Relaxed structures from a DFT study of the aqueous equilibrium [Fe(C2H5NO2)(OH)(H2O)4]²⁺ ⇌ [Fe(C2H4NO2)(OH)(H2O)3]⁺ + H2O + H⁺; ligand, in any protonation state: glycinate

They can include metastable forms and fragments. Learned potentials proposed many of the starting structures.

A dissolved species with 12 outer waters (2 C, 1 Fe, 37 H, 1 N and 19 O atoms, charge +1, sextet), relaxed in B3LYP-D4 in a continuum of water:
60
pbc="F F F"
Fe 0.636 1.043 -0.114
N -1.983 -1.823 -2.459
C -1.858 -0.632 -3.326
C -1.036 0.462 -2.657
O -0.505 0.139 -1.551
O -0.935 1.572 -3.218
H -2.437 -1.579 -1.554
H -2.547 -2.564 -2.928
H -2.86 -0.249 -3.56
H -1.371 -0.921 -4.268
O 1.241 1.941 1.471
O -1.437 1.192 0.803
O 0.698 -0.937 0.678
O 2.276 0.794 -1.022
O 0.203 2.877 -1.149
H -0.511 3.383 -0.693
H -1.344 1.13 1.782
H 1.103 2.914 1.503
H -0.123 -1.334 1.065
H 2.228 0.238 -1.831
H -0.192 2.575 -2.011
H -1.049 -2.215 -2.219
H 1.412 -1.12 1.352
H -2.054 0.47 0.527
O 0.663 -2.621 -1.584
H 0.754 -2.094 -0.758
H 0.981 -3.511 -1.371
O 2.043 -0.922 -3.269
H 1.596 -1.627 -2.744
H 2.887 -1.31 -3.544
O -0.473 1.225 3.374
H 0.27 1.527 2.774
H -0.648 1.96 3.98
O -1.773 3.88 0.457
H -1.919 2.919 0.623
H -2.616 4.247 0.153
O 2.473 -1.369 2.627
H 2.975 -0.504 2.634
H 3.134 -2.07 2.526
O 0.607 4.686 1.65
H -0.309 4.547 1.323
H 0.507 4.949 2.577
O -1.34 -2.259 1.936
H -1.199 -3.213 1.84
H -0.919 -2.006 2.804
O -2.96 -0.986 0.141
H -2.5 -1.519 0.833
H -3.899 -0.998 0.38
O 0.046 -1.373 4.077
H 0.944 -1.465 3.69
H -0.157 -0.416 3.945
O -3.574 -3.765 -3.812
H -3.07 -4.5 -4.196
H -4.224 -4.194 -3.233
O 3.565 1.065 2.476
H 4.118 1.013 1.661
H 2.712 1.456 2.139
O 4.744 0.939 -0.044
H 3.831 0.863 -0.449
H 5.176 0.094 -0.237
